Relaxed structures from a DFT study of these cases:
- H2 adsorbed on methylated amorphous SiO2 (a model of SiOCH), with 2.8 Si-CH3 and 1.4 OH per nm², carrying the product of O-H* + Ru(PhEt)(Et-chd) → O-Ru(PhEt)(Et-chd·H)*
- the reaction Ru(PhEt)(Et-chd·H)* + H2 → RuH(PhEt)(Et-chd·H)* + H* (with that H on an atom that held the fragment) on methylated amorphous SiO2 (a model of SiOCH), with 2.8 Si-CH3 and 1.4 OH per nm², carrying the product of O-H* + Ru(PhEt)(Et-chd) → O-Ru(PhEt)(Et-chd·H)*
- the reaction Ru(PhEt)(Et-chd·H)* + H2 → Ru(Et-chd·H)(H2)* + PhEt (with further changes of bonds) on methylated amorphous SiO2 (a model of SiOCH), with 2.8 Si-CH3 and 1.4 OH per nm², carrying the product of O-H* + Ru(PhEt)(Et-chd) → O-Ru(PhEt)(Et-chd·H)*
- the reaction Ru(PhEt)(Et-chd·H)* + H2 → RuH(PhEt)* + Et-chd·H2 on methylated amorphous SiO2 (a model of SiOCH), with 2.8 Si-CH3 and 1.4 OH per nm², carrying the product of O-H* + Ru(PhEt)(Et-chd) → O-Ru(PhEt)(Et-chd·H)*

They can include metastable forms and reference structures, such as a clean host or a free molecule. Learned potentials proposed many of the starting structures, and made any amorphous part.

A slab (C20H42O56RuSi29), relaxed in r2SCAN+rVV10 with the first 34 atoms held:
148
Lattice="12.0481 0 0 -0.1842 12.0409 0 0 0 30" pbc="T T F"
H 6.495 8.504 6
H 1.397 2.37 6.221
H 5.891 4.253 6.189
H 11.44 11.547 6.236
O 0.269 11.59 6.618
O 0.771 2.226 6.933
O 8.161 3.645 7.092
H 10.634 4.226 7.212
Si 6.606 3.958 7.436
Si 6.571 8.685 7.449
Si 0.771 0.764 7.654
O 7.192 10.182 7.744
H 2.94 4.14 7.884
Si 9.444 3.98 8.027
O 5.941 2.668 8.148
O 7.549 7.546 8.092
O 5.076 8.57 8.086
O 2.237 0.405 8.21
O 6.488 5.182 8.481
O 9.145 0.083 8.704
O 11.695 0.874 8.784
O 9.067 5.368 8.81
O 3.884 10.753 8.875
O 9.703 2.679 8.951
Si 7.654 6.183 8.968
Si 7.948 10.878 9
Si 3.326 0.06 9.346
Si 10.2 1.178 9.301
Si 4.285 9.267 9.312
O 8.806 9.659 9.647
O 2.968 8.441 9.835
O 6.863 11.426 10.101
O 5.329 9.28 10.562
O 2.308 11.819 10.685
Si 3.017 4.294 9.331
O 3.021 5.891 9.458
O 4.476 1.162 9.663
Si 5.371 2.513 9.671
O 4.384 3.741 9.993
O 1.801 3.604 10.156
O 7.304 6.465 10.514
Si 2.85 7.019 10.569
O 6.547 2.634 10.805
O 10.319 1.08 10.906
Si 9.192 9.489 11.219
O 1.402 6.785 11.266
O 11.727 3.232 11.547
O 10.656 10.057 11.5
O 4.131 7.026 11.579
Si 1.294 3.306 11.669
O 9.019 7.97 11.721
Si 7.082 11.47 11.713
O 9.053 3.139 11.907
Si 7.675 7.091 11.946
Si 4.969 8.392 11.911
Si 10.477 2.299 11.965
Si 7.583 2.409 12.038
Si 2.001 0.296 12.128
O 7.93 0.843 12.054
O 8.144 10.336 12.102
O 1.986 1.931 12.217
O 0.307 11.854 12.327
O 6.406 7.956 12.515
O 1.661 4.574 12.647
Si 1.134 6.118 12.725
O 5.842 11.292 12.739
Si 11.421 10.637 12.802
O 3.987 9.24 12.869
O 7.994 5.956 13.026
O 2.732 11.601 13.246
O 11.662 6.156 13.306
O 0.292 9.378 13.25
O 10.793 1.803 13.453
O 7.048 2.749 13.533
O 1.907 7.159 13.723
H 9.218 3.884 13.773
Si 3.353 10.273 13.944
O 10.423 11.246 13.93
Si 1.126 8.483 14.304
Si 5.947 11.252 14.4
H 7.068 9.119 14.532
Si 10.375 0.715 14.605
O 9.139 4.289 14.648
Si 8.477 5.779 14.569
O 8.77 1.004 14.788
H 8.254 10.396 14.763
Si 7.388 1.855 14.893
Si 11.272 6.506 14.884
O 9.681 6.831 14.942
O 2.273 9.47 14.863
O 4.515 10.72 14.949
O 6.23 0.717 14.961
C 7.238 10.089 15.001
H 1.538 0.684 15.253
O 0.03 7.881 15.339
H 6.197 5.515 15.421
H 11.371 4.205 15.731
C 7.078 6.084 15.72
H 6.817 7.144 15.694
O 11.179 0.911 15.935
H 0.86 5.061 15.958
C 11.82 5.16 16
H 7.129 9.969 16.082
H 2.999 0.692 16.223
C 1.904 0.736 16.278
H 0.774 2.581 16.259
C 7.243 2.773 16.481
H 6.39 3.452 16.473
H 1.278 10.619 16.574
H 8.142 3.333 16.727
H 9.549 9.656 16.733
H 7.328 5.826 16.75
H 8.417 11.865 16.783
C 1.418 2.038 16.945
H 11.553 5.387 17.034
C 1.234 11.588 17.056
H 2.275 2.683 17.185
H 7.053 2.031 17.261
H 11.801 8.545 17.561
C 9.703 10.331 17.565
C 9.038 11.575 17.619
Ru 11.442 0.001 17.796
C 0.668 1.713 18.225
H 11.28 3.297 18.164
H 9.656 7.453 18.175
H 1.442 4.462 18.405
C 1.249 11.62 18.456
H 8.929 1.432 18.635
C 11.382 8.717 18.554
C 10.65 10.027 18.569
C 9.428 0.473 18.652
C -0.02 2.903 18.861
C 10.446 7.562 18.921
H 10.998 6.622 18.969
H 1.337 10.694 19.014
C 1.606 0.913 19.128
H 2.648 1.276 19.154
C 0.95 4.017 19.27
H 0.166 8.755 19.261
C 10.337 0.139 19.691
C 10.806 10.935 19.663
H 11.486 2.582 19.755
H 0.427 4.814 19.804
H 1.728 3.632 19.935
H 9.974 7.728 19.891
H 1.241 0.877 20.16
H 11.522 10.694 20.441
H 10.516 0.822 20.512

A slab (C12H34O56RuSi29), relaxed in r2SCAN+rVV10 with the first 34 atoms held:
132
Lattice="12.0481 0 0 -0.1842 12.0409 0 0 0 30" pbc="T T F"
H 6.495 8.504 6
H 1.397 2.37 6.221
H 5.891 4.253 6.189
H 11.44 11.547 6.236
O 0.269 11.59 6.618
O 0.771 2.226 6.933
O 8.161 3.645 7.092
H 10.634 4.226 7.212
Si 6.606 3.958 7.436
Si 6.571 8.685 7.449
Si 0.771 0.764 7.654
O 7.192 10.182 7.744
H 2.94 4.14 7.884
Si 9.444 3.98 8.027
O 5.941 2.668 8.148
O 7.549 7.546 8.092
O 5.076 8.57 8.086
O 2.237 0.405 8.21
O 6.488 5.182 8.481
O 9.145 0.083 8.704
O 11.695 0.874 8.784
O 9.067 5.368 8.81
O 3.884 10.753 8.875
O 9.703 2.679 8.951
Si 7.654 6.183 8.968
Si 7.948 10.878 9
Si 3.326 0.06 9.346
Si 10.2 1.178 9.301
Si 4.285 9.267 9.312
O 8.806 9.659 9.647
O 2.968 8.441 9.835
O 6.863 11.426 10.101
O 5.329 9.28 10.562
O 2.308 11.819 10.685
Si 3.016 4.298 9.329
O 3.016 5.894 9.457
O 4.472 1.164 9.663
Si 5.367 2.515 9.67
O 4.383 3.746 9.99
O 1.803 3.604 10.154
O 7.307 6.463 10.516
Si 2.85 7.02 10.572
O 6.534 2.633 10.808
O 10.321 1.085 10.903
Si 9.196 9.489 11.219
O 1.407 6.781 11.278
O 11.724 3.251 11.532
O 10.662 10.049 11.513
O 4.137 7.026 11.574
Si 1.292 3.31 11.664
O 9.021 7.97 11.719
Si 7.085 11.473 11.715
Si 10.462 2.326 11.935
O 9.038 3.159 11.866
Si 7.68 7.09 11.95
Si 4.974 8.392 11.912
Si 7.578 2.417 12.035
Si 1.998 0.29 12.129
O 7.927 0.851 12.056
O 8.153 10.344 12.099
O 1.972 1.927 12.215
O 0.31 11.84 12.341
O 6.41 7.956 12.517
O 1.674 4.568 12.652
Si 1.15 6.119 12.741
O 5.851 11.284 12.744
Si 11.411 10.634 12.823
O 3.987 9.235 12.869
O 8.005 5.959 13.032
O 2.734 11.6 13.25
O 11.686 6.134 13.339
O 0.259 9.374 13.312
O 10.753 1.835 13.424
O 7.062 2.767 13.534
O 1.92 7.171 13.729
H 9.227 3.871 13.771
Si 3.36 10.267 13.948
O 10.41 11.276 13.929
Si 1.126 8.477 14.343
Si 5.956 11.267 14.409
Si 10.351 0.748 14.576
O 9.159 4.278 14.645
Si 8.495 5.77 14.573
H 7.068 9.142 14.697
H 8.271 10.427 14.73
O 8.757 1.01 14.81
O 6.197 0.75 14.934
Si 7.38 1.867 14.901
Si 11.293 6.478 14.918
O 2.274 9.48 14.878
O 4.521 10.725 14.948
H 1.88 2.176 15.007
O 9.705 6.807 14.956
C 7.268 10.155 15.049
H 3.505 1.547 15.091
H 6.222 5.481 15.438
O 0.065 7.835 15.386
H 1.656 11.726 15.587
C 2.621 1.762 15.703
H 11.445 4.14 15.674
C 7.097 6.063 15.729
H 6.823 7.12 15.701
O 11.192 0.988 15.872
C 11.824 5.101 16.022
H 0.868 5.066 16.055
H 7.232 10.155 16.141
C 2.079 0.479 16.281
H 2.781 3.797 16.448
C 7.235 2.779 16.491
H 6.351 3.417 16.515
H 8.112 3.38 16.711
C 2.95 2.778 16.805
H 7.357 5.814 16.758
H 11.467 5.267 17.042
H 4.013 2.711 17.067
H 7.118 2.025 17.274
Ru 0.444 1.36 17.364
C 2.181 0.141 17.639
H 11.031 2.056 18.018
H 11.593 2.69 18.048
H 1.877 11.154 17.959
C 2.137 2.519 18.068
H 11.954 0.451 18.491
H 1.463 4.497 18.5
C 2.168 1.207 18.6
H 3.952 4.576 18.702
C 1.987 3.683 19.011
C 3.337 4.197 19.52
H 2.092 1 19.661
H 1.362 3.383 19.857
H 3.894 3.4 20.017
H 3.197 5.01 20.233

A molecule (C8H10), relaxed in r2SCAN+rVV10:
18
C8H10
C -0.26 -2.356 -0.888
C 0.383 -1.05 -1.36
C 0.202 0.057 -0.359
C -0.958 0.831 -0.354
C -1.152 1.821 0.6
C -0.184 2.054 1.57
C 0.977 1.29 1.576
C 1.166 0.301 0.619
H 0.174 -2.679 0.06
H -1.332 -2.224 -0.733
H -0.117 -3.153 -1.62
H -0.056 -0.754 -2.316
H 1.449 -1.212 -1.537
H -1.716 0.656 -1.111
H -2.058 2.415 0.585
H -0.332 2.827 2.314
H 1.739 1.467 2.326
H 2.076 -0.29 0.626

A slab (C20H44O56RuSi29), relaxed in r2SCAN+rVV10 with the first 34 atoms held:
150
Lattice="12.0481 0 0 -0.1842 12.0409 0 0 0 30" pbc="T T F"
H 6.495 8.504 6
H 1.397 2.37 6.221
H 5.891 4.253 6.189
H 11.44 11.547 6.236
O 0.269 11.59 6.618
O 0.771 2.226 6.933
O 8.161 3.645 7.092
H 10.634 4.226 7.212
Si 6.606 3.958 7.436
Si 6.571 8.685 7.449
Si 0.771 0.764 7.654
O 7.192 10.182 7.744
H 2.94 4.14 7.884
Si 9.444 3.98 8.027
O 5.941 2.668 8.148
O 7.549 7.546 8.092
O 5.076 8.57 8.086
O 2.237 0.405 8.21
O 6.488 5.182 8.481
O 9.145 0.083 8.704
O 11.695 0.874 8.784
O 9.067 5.368 8.81
O 3.884 10.753 8.875
O 9.703 2.679 8.951
Si 7.654 6.183 8.968
Si 7.948 10.878 9
Si 3.326 0.06 9.346
Si 10.2 1.178 9.301
Si 4.285 9.267 9.312
O 8.806 9.659 9.647
O 2.968 8.441 9.835
O 6.863 11.426 10.101
O 5.329 9.28 10.562
O 2.308 11.819 10.685
Si 3.017 4.294 9.331
O 3.021 5.891 9.459
O 4.476 1.162 9.663
Si 5.371 2.513 9.672
O 4.384 3.741 9.993
O 1.801 3.605 10.156
O 7.303 6.465 10.514
Si 2.85 7.019 10.57
O 6.547 2.633 10.805
O 10.32 1.081 10.906
Si 9.192 9.488 11.218
O 1.403 6.785 11.268
O 11.727 3.234 11.546
O 10.657 10.055 11.498
O 4.131 7.027 11.579
Si 1.294 3.307 11.669
O 9.018 7.969 11.722
Si 7.082 11.47 11.713
O 9.054 3.139 11.907
Si 7.674 7.091 11.946
Si 4.968 8.393 11.912
Si 10.477 2.299 11.965
Si 7.584 2.408 12.038
Si 2.001 0.297 12.128
O 7.931 0.843 12.054
O 8.145 10.336 12.102
O 1.985 1.932 12.217
O 0.306 11.855 12.325
O 6.405 7.957 12.515
O 1.662 4.574 12.647
Si 1.135 6.119 12.727
O 5.843 11.291 12.739
Si 11.421 10.636 12.799
O 3.986 9.241 12.868
O 7.99 5.957 13.027
O 0.295 9.379 13.247
O 2.731 11.602 13.247
O 11.663 6.155 13.308
O 10.794 1.804 13.452
O 7.05 2.748 13.534
O 1.907 7.16 13.725
H 9.221 3.886 13.774
Si 3.352 10.275 13.945
O 10.422 11.245 13.926
Si 1.126 8.485 14.304
Si 5.948 11.25 14.4
H 7.065 9.115 14.532
Si 10.378 0.714 14.602
O 9.14 4.291 14.649
Si 8.476 5.781 14.57
O 8.774 1.004 14.791
H 8.254 10.39 14.76
Si 7.391 1.854 14.894
Si 11.271 6.51 14.884
O 9.68 6.835 14.938
O 2.272 9.472 14.864
O 4.515 10.721 14.949
O 6.234 0.714 14.961
C 7.237 10.085 15
H 1.556 0.692 15.264
O 0.028 7.885 15.337
H 6.196 5.526 15.429
H 11.365 4.212 15.738
C 7.084 6.084 15.73
H 6.832 7.146 15.719
O 11.188 0.907 15.929
H 0.853 5.068 15.975
C 11.813 5.167 16.008
H 7.131 9.965 16.081
H 3.011 0.717 16.242
C 1.916 0.752 16.291
H 0.77 2.586 16.255
C 7.243 2.773 16.48
H 6.389 3.451 16.471
H 1.307 10.633 16.594
H 8.141 3.335 16.726
H 9.577 9.648 16.722
H 7.339 5.81 16.754
H 8.425 11.849 16.772
C 1.414 2.053 16.949
H 11.537 5.4 17.038
C 1.25 11.603 17.071
H 2.263 2.707 17.193
H 7.055 2.032 17.262
H 11.821 8.55 17.554
C 9.721 10.323 17.556
C 9.046 11.562 17.61
Ru 11.448 0.003 17.793
H 11.268 3.302 18.122
C 0.655 1.726 18.223
H 9.694 7.436 18.192
H 1.423 4.473 18.434
C 11.409 8.722 18.55
C 1.253 11.642 18.471
C 9.426 0.462 18.643
H 8.919 1.417 18.624
C 10.665 10.024 18.563
C 11.995 2.912 18.842
C 10.489 7.559 18.93
H 11.052 6.626 18.978
H 1.345 10.72 19.034
C 1.591 0.94 19.139
H 9.294 4.363 19.137
H 2.629 1.313 19.174
H 0.199 8.771 19.249
C 0.899 4.03 19.282
H 8.65 4.617 19.409
C 10.335 0.134 19.685
H 11.427 2.59 19.72
C 10.811 10.933 19.658
H 0.354 4.827 19.793
H 10.023 7.723 19.904
H 1.651 3.65 19.977
H 1.216 0.905 20.168
H 11.526 10.697 20.438
H 10.506 0.817 20.506

A slab (C20H42O56RuSi29), relaxed in r2SCAN+rVV10 with the first 34 atoms held:
148
Lattice="12.0481 0 0 -0.1842 12.0409 0 0 0 30" pbc="T T F"
H 6.495 8.504 6
H 1.397 2.37 6.221
H 5.891 4.253 6.189
H 11.44 11.547 6.236
O 0.269 11.59 6.618
O 0.771 2.226 6.933
O 8.161 3.645 7.092
H 10.634 4.226 7.212
Si 6.606 3.958 7.436
Si 6.571 8.685 7.449
Si 0.771 0.764 7.654
O 7.192 10.182 7.744
H 2.94 4.14 7.884
Si 9.444 3.98 8.027
O 5.941 2.668 8.148
O 7.549 7.546 8.092
O 5.076 8.57 8.086
O 2.237 0.405 8.21
O 6.488 5.182 8.481
O 9.145 0.083 8.704
O 11.695 0.874 8.784
O 9.067 5.368 8.81
O 3.884 10.753 8.875
O 9.703 2.679 8.951
Si 7.654 6.183 8.968
Si 7.948 10.878 9
Si 3.326 0.06 9.346
Si 10.2 1.178 9.301
Si 4.285 9.267 9.312
O 8.806 9.659 9.647
O 2.968 8.441 9.835
O 6.863 11.426 10.101
O 5.329 9.28 10.562
O 2.308 11.819 10.685
Si 3.017 4.294 9.331
O 3.022 5.891 9.458
O 4.477 1.161 9.663
Si 5.371 2.513 9.672
O 4.384 3.741 9.993
O 1.801 3.604 10.156
O 7.303 6.465 10.514
Si 2.85 7.019 10.569
O 6.547 2.633 10.805
O 10.32 1.08 10.906
Si 9.192 9.488 11.218
O 1.402 6.785 11.266
O 11.727 3.232 11.548
O 10.657 10.055 11.498
O 4.131 7.027 11.579
Si 1.294 3.306 11.669
O 9.018 7.97 11.722
Si 7.082 11.47 11.713
O 9.054 3.139 11.908
Si 7.675 7.091 11.946
Si 4.969 8.393 11.911
Si 10.477 2.298 11.966
Si 7.584 2.408 12.038
Si 2.001 0.297 12.128
O 7.931 0.843 12.054
O 8.144 10.336 12.102
O 1.986 1.931 12.217
O 0.306 11.854 12.326
O 6.405 7.956 12.515
O 1.662 4.574 12.647
Si 1.135 6.119 12.725
O 5.843 11.292 12.739
Si 11.421 10.636 12.799
O 3.986 9.241 12.868
O 7.992 5.957 13.027
O 0.294 9.378 13.248
O 2.731 11.601 13.246
O 11.662 6.156 13.305
O 10.794 1.802 13.454
O 7.049 2.748 13.534
O 1.907 7.159 13.724
H 9.218 3.884 13.772
Si 3.352 10.274 13.945
O 10.421 11.243 13.926
Si 1.126 8.483 14.303
Si 5.947 11.251 14.4
H 7.063 9.116 14.531
Si 10.376 0.712 14.604
O 9.139 4.288 14.648
Si 8.477 5.779 14.569
O 8.772 1.003 14.789
H 8.253 10.39 14.759
Si 7.39 1.854 14.893
Si 11.273 6.506 14.883
O 9.682 6.83 14.941
O 2.272 9.471 14.863
O 4.514 10.721 14.949
O 6.232 0.715 14.961
C 7.236 10.085 14.999
H 1.551 0.688 15.268
O 0.029 7.882 15.337
H 6.195 5.525 15.421
H 11.372 4.206 15.729
C 7.081 6.084 15.724
H 6.828 7.146 15.708
O 11.182 0.903 15.933
H 0.862 5.061 15.955
C 11.822 5.16 15.999
H 7.13 9.966 16.081
H 3.004 0.705 16.25
C 1.908 0.742 16.296
H 0.767 2.58 16.267
C 7.245 2.773 16.481
H 6.395 3.455 16.472
H 1.294 10.623 16.59
H 8.146 3.329 16.728
H 9.556 9.647 16.718
H 7.33 5.815 16.751
H 8.418 11.854 16.772
C 1.409 2.042 16.959
H 11.556 5.387 17.033
C 1.24 11.591 17.071
H 2.259 2.692 17.206
H 7.051 2.031 17.261
H 11.805 8.536 17.556
C 9.704 10.32 17.553
C 9.036 11.562 17.609
Ru 11.254 12.034 17.795
H 9.66 7.437 18.146
C 0.649 1.713 18.232
H 11.259 3.292 18.15
H 1.417 4.46 18.433
C 11.379 8.703 18.546
C 1.243 11.625 18.471
C 9.42 0.457 18.646
H 8.917 1.414 18.631
C 10.646 10.012 18.56
C 11.995 2.899 18.859
C 10.441 7.546 18.901
H 10.994 6.607 18.956
H 1.333 10.699 19.03
C 1.584 0.919 19.144
H 2.623 1.29 19.18
C 0.906 4.016 19.288
H 0.158 8.739 19.26
C 10.328 0.122 19.686
H 11.439 2.576 19.744
C 10.798 10.918 19.656
H 0.37 4.812 19.809
H 9.956 7.71 19.866
H 1.67 3.633 19.97
H 1.209 0.88 20.173
H 11.512 10.676 20.435
H 10.503 0.802 20.509

A slab (C12H30O56RuSi29), relaxed in r2SCAN+rVV10 with the first 34 atoms held:
128
Lattice="12.0481 0 0 -0.1842 12.0409 0 0 0 30" pbc="T T F"
H 6.495 8.504 6
H 1.397 2.37 6.221
H 5.891 4.253 6.189
H 11.44 11.547 6.236
O 0.269 11.59 6.618
O 0.771 2.226 6.933
O 8.161 3.645 7.092
H 10.634 4.226 7.212
Si 6.606 3.958 7.436
Si 6.571 8.685 7.449
Si 0.771 0.764 7.654
O 7.192 10.182 7.744
H 2.94 4.14 7.884
Si 9.444 3.98 8.027
O 5.941 2.668 8.148
O 7.549 7.546 8.092
O 5.076 8.57 8.086
O 2.237 0.405 8.21
O 6.488 5.182 8.481
O 9.145 0.083 8.704
O 11.695 0.874 8.784
O 9.067 5.368 8.81
O 3.884 10.753 8.875
O 9.703 2.679 8.951
Si 7.654 6.183 8.968
Si 7.948 10.878 9
Si 3.326 0.06 9.346
Si 10.2 1.178 9.301
Si 4.285 9.267 9.312
O 8.806 9.659 9.647
O 2.968 8.441 9.835
O 6.863 11.426 10.101
O 5.329 9.28 10.562
O 2.308 11.819 10.685
Si 3.017 4.296 9.33
O 3.017 5.892 9.465
O 4.474 1.163 9.662
Si 5.368 2.514 9.67
O 4.384 3.744 9.991
O 1.802 3.599 10.149
O 7.306 6.462 10.517
Si 2.85 7.022 10.575
O 6.538 2.627 10.81
O 10.323 1.085 10.903
Si 9.2 9.483 11.214
O 1.404 6.79 11.278
O 11.726 3.256 11.536
O 10.676 10.03 11.483
O 4.132 7.032 11.583
Si 1.296 3.312 11.663
O 9.018 7.968 11.721
Si 7.091 11.468 11.714
Si 10.469 2.326 11.934
O 9.042 3.154 11.874
Si 4.967 8.4 11.917
Si 7.581 2.411 12.037
Si 7.674 7.092 11.951
Si 2.001 0.293 12.132
O 7.934 0.845 12.06
O 8.164 10.344 12.097
O 1.968 1.928 12.211
O 0.313 11.83 12.329
O 6.406 7.961 12.518
O 1.684 4.574 12.639
Si 1.155 6.12 12.74
O 5.856 11.277 12.741
Si 11.42 10.617 12.792
O 3.978 9.247 12.872
O 8.004 5.967 13.039
O 11.693 6.128 13.342
O 0.257 9.359 13.3
O 2.733 11.613 13.259
O 10.765 1.821 13.421
O 7.069 2.753 13.539
O 1.924 7.173 13.728
H 9.221 3.873 13.759
O 10.388 11.253 13.877
Si 3.348 10.279 13.956
Si 1.129 8.477 14.339
Si 5.953 11.253 14.403
Si 10.347 0.716 14.538
O 9.161 4.273 14.637
Si 8.504 5.767 14.576
H 7.069 9.119 14.652
H 8.265 10.409 14.717
O 8.773 1.003 14.829
O 6.224 0.726 14.944
Si 7.387 1.859 14.906
Si 11.31 6.461 14.926
O 2.262 9.491 14.882
O 9.719 6.798 14.966
C 7.263 10.125 15.028
O 4.524 10.716 14.951
H 6.224 5.503 15.43
O 0.069 7.834 15.385
H 11.464 4.134 15.717
C 7.109 6.064 15.736
H 6.852 7.126 15.726
O 11.227 0.854 15.845
H 0.897 5.054 16.049
C 11.853 5.101 16.035
H 7.215 10.095 16.12
C 7.231 2.773 16.492
H 6.34 3.401 16.507
H 9.84 10.029 16.452
H 8.108 3.372 16.72
H 7.359 5.79 16.761
H 11.518 5.278 17.06
H 11.211 9.272 17.227
H 7.111 2.017 17.273
H 9.182 7.823 17.323
C 10.23 9.706 17.423
H 10.43 2.57 17.458
Ru 10.945 1.084 17.775
H 8.366 11.652 17.883
C 9.296 8.653 18.02
H 8.304 9.065 18.216
C 10.376 10.903 18.307
C 9.278 11.831 18.444
H 0.42 10.663 18.702
C 11.582 11.257 18.895
H 9.69 8.268 18.963
C 9.521 0.91 19.331
H 8.661 1.56 19.436
C 11.885 0.466 19.592
H 0.817 0.796 19.917
C 10.751 1.246 19.934
H 10.858 2.151 20.516

A slab (C12H30O56RuSi29), relaxed in r2SCAN+rVV10 with the first 34 atoms held:
128
Lattice="12.0481 0 0 -0.1842 12.0409 0 0 0 30" pbc="T T F"
H 6.495 8.504 6
H 1.397 2.37 6.221
H 5.891 4.253 6.189
H 11.44 11.547 6.236
O 0.269 11.59 6.618
O 0.771 2.226 6.933
O 8.161 3.645 7.092
H 10.634 4.226 7.212
Si 6.606 3.958 7.436
Si 6.571 8.685 7.449
Si 0.771 0.764 7.654
O 7.192 10.182 7.744
H 2.94 4.14 7.884
Si 9.444 3.98 8.027
O 5.941 2.668 8.148
O 7.549 7.546 8.092
O 5.076 8.57 8.086
O 2.237 0.405 8.21
O 6.488 5.182 8.481
O 9.145 0.083 8.704
O 11.695 0.874 8.784
O 9.067 5.368 8.81
O 3.884 10.753 8.875
O 9.703 2.679 8.951
Si 7.654 6.183 8.968
Si 7.948 10.878 9
Si 3.326 0.06 9.346
Si 10.2 1.178 9.301
Si 4.285 9.267 9.312
O 8.806 9.659 9.647
O 2.968 8.441 9.835
O 6.863 11.426 10.101
O 5.329 9.28 10.562
O 2.308 11.819 10.685
Si 3.019 4.298 9.33
O 3.018 5.893 9.466
O 4.473 1.163 9.66
Si 5.367 2.512 9.67
O 4.387 3.746 9.99
O 1.805 3.598 10.146
O 7.307 6.457 10.518
Si 2.847 7.023 10.577
O 6.531 2.614 10.817
O 10.325 1.09 10.902
Si 9.199 9.483 11.215
O 1.4 6.79 11.277
O 11.724 3.269 11.523
O 10.671 10.035 11.495
O 4.128 7.034 11.586
Si 1.295 3.314 11.66
O 9.02 7.966 11.718
Si 7.093 11.47 11.713
O 9.033 3.167 11.844
Si 10.461 2.346 11.916
Si 4.967 8.4 11.918
Si 7.586 2.408 12.034
Si 7.677 7.089 11.95
Si 1.999 0.293 12.133
O 7.947 0.842 12.069
O 8.158 10.338 12.097
O 1.961 1.928 12.207
O 0.311 11.83 12.336
O 6.406 7.955 12.516
O 1.685 4.575 12.636
Si 1.155 6.121 12.741
O 5.855 11.286 12.736
Si 11.414 10.622 12.806
O 3.986 9.251 12.876
O 8.013 5.969 13.042
O 0.24 9.362 13.324
O 2.735 11.613 13.256
O 10.737 1.854 13.409
O 11.696 6.118 13.354
O 7.095 2.747 13.544
O 1.923 7.178 13.723
H 9.226 3.875 13.806
O 10.375 11.269 13.883
Si 3.351 10.284 13.959
Si 1.131 8.479 14.348
Si 5.961 11.246 14.398
Si 10.379 0.74 14.533
Si 8.499 5.787 14.585
H 7.112 9.12 14.564
O 9.137 4.284 14.676
H 8.273 10.428 14.755
O 6.268 0.711 14.948
O 8.821 1.045 14.909
Si 7.407 1.864 14.918
Si 11.313 6.459 14.935
O 2.267 9.492 14.881
O 4.529 10.725 14.949
O 9.724 6.806 14.971
C 7.266 10.104 15.007
H 6.2 5.588 15.407
O 0.083 7.822 15.397
H 11.441 4.13 15.738
C 7.099 6.114 15.731
H 6.879 7.183 15.732
O 11.382 0.906 15.751
H 0.879 5.035 16.076
C 11.836 5.095 16.055
H 7.171 10.008 16.092
H 6.317 3.478 16.407
H 9.75 9.72 16.435
C 7.173 2.808 16.479
H 8.051 3.383 16.761
H 7.324 5.82 16.757
H 11.498 5.29 17.076
H 6.943 2.081 17.263
H 11.138 9.101 17.299
H 1.014 0.369 17.439
C 10.136 9.51 17.436
H 9.191 7.572 17.534
H 8.329 11.588 17.478
Ru 11.472 0.461 17.657
C 9.238 8.484 18.13
C 9.164 11.759 18.148
H 8.22 8.862 18.249
C 10.222 10.783 18.223
H 8.804 1.746 18.589
C 9.512 0.947 18.765
H 9.619 8.233 19.122
C 11.3 10.98 19.147
H 0.021 10.223 19.225
C 10.714 1.215 19.5
C 11.637 0.18 19.799
H 10.9 2.214 19.874
H 0.471 0.388 20.388
